Relaxed crystal structures

Zr2AlSi2 (Immm), relaxed in r2SCAN:
{"group": "Immm", "cell": {"a": 3.873, "b": 5.6, "c": 7.916}, "sites": [["Zr", "4i", 0, 0, 0.2909], ["Al", "2b", 0, 0.5, 0.5], ["Si", "4g", 0, 0.2872, 0]]}

Zr2AlSi2 (P4/mbm), relaxed in r2SCAN:
{"group": "P4/mbm", "cell": {"a": 6.669, "c": 3.865}, "sites": [["Zr", "4h", 0.1731, 0.6731, 0.5], ["Al", "2a", 0, 0, 0], ["Si", "4g", 0.3729, 0.8729, 0]]}

HoZr3Ir2 (Pmc21), relaxed in r2SCAN:
{"group": "Pmc2_1", "cell": {"a": 4.554, "b": 8.212, "c": 6.806}, "sites": [["Ho", "2a", 0, 0.073, 0], ["Zr", "2a", 0, 0.3364, 0.363], ["Zr", "2b", 0.5, 0.1717, 0.6568], ["Zr", "2b", 0.5, 0.4238, 0.0186], ["Ir", "2a", 0, 0.3409, 0.7554], ["Ir", "2b", 0.5, 0.1706, 0.2648]]}

HoZr3Ir2 (Fd-3m), relaxed in r2SCAN:
{"group": "Fd-3m", "origin": 2, "cell": {"a": 12.686}, "sites": [["Ho", "16d", 0.5, 0.5, 0.5], ["Zr", "48f", 0.3104, 0.125, 0.125], ["Ir", "32e", 0.2706, 0.2706, 0.2706]]}

ZrBeB (P63/mmc), relaxed in r2SCAN:
{"group": "P6_3/mmc", "cell": {"a": 3.412, "c": 6.976}, "sites": [["Zr", "2a", 0, 0, 0], ["Be", "2c", "1/3", "2/3", 0.25], ["B", "2d", "1/3", "2/3", 0.75]]}
